Relaxed structures from a DFT study of the reaction Rh(acac)(CO)2* → Rh(acac)(CO)* + CO* on Rh(111) precovered with 23.5 B per nm²

They can include metastable forms and reference structures, such as a clean host or a free molecule. Learned potentials proposed many of the starting structures, and made any amorphous part.

A slab (B37Rh100), relaxed in rev-vdW-DF2 with the first 50 atoms held:
137
Lattice="13.4753 0 0 -6.7377 11.67 0 0 0 25" pbc="T T F"
Rh 0 1.556 6
Rh 2.695 1.556 6
Rh 5.39 1.556 6
Rh 8.085 1.556 6
Rh 10.78 1.556 6
Rh -1.347 3.89 6
Rh 1.348 3.89 6
Rh 4.043 3.89 6
Rh 6.738 3.89 6
Rh 9.433 3.89 6
Rh -2.695 6.224 6
Rh 0 6.224 6
Rh 2.695 6.224 6
Rh 5.39 6.224 6
Rh 8.085 6.224 6
Rh -4.043 8.558 6
Rh -1.347 8.558 6
Rh 1.348 8.558 6
Rh 4.043 8.558 6
Rh 6.738 8.558 6
Rh -5.39 10.892 6
Rh -2.695 10.892 6
Rh 0 10.892 6
Rh 2.695 10.892 6
Rh 5.39 10.892 6
Rh 1.348 0.778 8.2
Rh 4.043 0.778 8.2
Rh 6.738 0.778 8.2
Rh 9.433 0.778 8.2
Rh 12.128 0.778 8.2
Rh 0 3.112 8.2
Rh 2.695 3.112 8.2
Rh 5.39 3.112 8.2
Rh 8.085 3.112 8.2
Rh 10.78 3.112 8.2
Rh -1.347 5.446 8.2
Rh 1.348 5.446 8.2
Rh 4.043 5.446 8.2
Rh 6.738 5.446 8.2
Rh 9.433 5.446 8.2
Rh -2.695 7.78 8.2
Rh 0 7.78 8.2
Rh 2.695 7.78 8.2
Rh 5.39 7.78 8.2
Rh 8.085 7.78 8.2
Rh -4.043 10.114 8.2
Rh -1.347 10.114 8.2
Rh 1.348 10.114 8.2
Rh 4.043 10.114 8.2
Rh 6.738 10.114 8.2
Rh 6.761 2.333 10.33
Rh -5.379 9.337 10.335
Rh 5.391 9.338 10.349
Rh 6.73 11.659 10.347
Rh 2.694 0.01 10.423
Rh 10.776 0.007 10.387
Rh -1.339 2.34 10.362
Rh 1.352 2.348 10.388
Rh 4.035 2.338 10.368
Rh 9.427 2.336 10.37
Rh 0.003 4.675 10.387
Rh 2.695 4.669 10.377
Rh 5.388 4.663 10.396
Rh 8.076 4.663 10.371
Rh 10.774 4.673 10.351
Rh -1.362 7.01 10.358
Rh 1.345 7.013 10.365
Rh 4.05 7.005 10.376
Rh 6.723 7.002 10.355
Rh 9.416 6.997 10.366
Rh -0.009 9.337 10.351
Rh 2.688 9.341 10.383
Rh -2.697 9.352 10.366
Rh -1.355 11.665 10.371
Rh 1.34 11.659 10.397
Rh 0.013 1.505 12.536
Rh 5.411 1.558 12.48
Rh 8.078 1.583 12.61
Rh 10.77 1.595 12.614
Rh 4.035 3.911 12.606
Rh 9.407 3.854 12.616
Rh 0.001 6.229 12.584
Rh 8.074 6.191 12.566
Rh 2.73 6.265 12.588
Rh -3.997 8.512 12.589
Rh -1.335 8.523 12.557
Rh 1.378 8.54 12.649
Rh 4.009 8.547 12.589
Rh 6.75 8.532 12.573
Rh -5.449 10.827 12.597
Rh -1.365 3.879 12.695
Rh 6.734 3.873 12.65
Rh -2.722 6.236 12.672
Rh -0.076 10.883 12.695
Rh 5.412 10.875 12.674
Rh 5.373 6.214 12.777
Rh 2.686 10.959 12.822
Rh 2.708 1.527 12.948
Rh 1.35 3.886 12.897
Rh -2.748 10.849 12.904
B -0.206 2.978 14.014
B 4.369 0.747 14.099
B 10.712 4.642 14.079
B 9.199 5.286 14.235
B -1.283 5.429 14.218
B 1.401 5.938 14.232
B -5.229 9.168 14.151
B 0.119 9.296 14.207
B 6.945 0.686 14.278
B 11.882 0.726 14.312
B 2.75 4.934 14.271
B 5.623 7.94 14.316
B 4.9 9.368 14.314
B 1.34 0.568 14.424
B 6.362 4.907 14.421
B 3.163 9.522 14.351
B 1.084 10.729 14.44
B 4.266 10.884 14.433
B 8.607 0.631 14.493
B 10.2 0.748 14.489
B 4.195 2.411 14.489
B 7.484 7.731 14.521
B -2.364 8.531 14.464
B -3.557 9.567 14.517
B -4.563 10.851 14.503
B 5.706 1.696 14.735
B 1.217 2.306 14.722
B 2.601 3.122 14.688
B 5.596 3.426 14.671
B 6.32 6.535 14.722
B -0.9 7.929 14.69
B -0.155 1.407 14.761
B 4.006 4.038 14.839
B 7.895 6.069 14.764
B -0.111 6.381 14.842
B 0.762 7.789 14.878
B 1.7 9.118 14.943
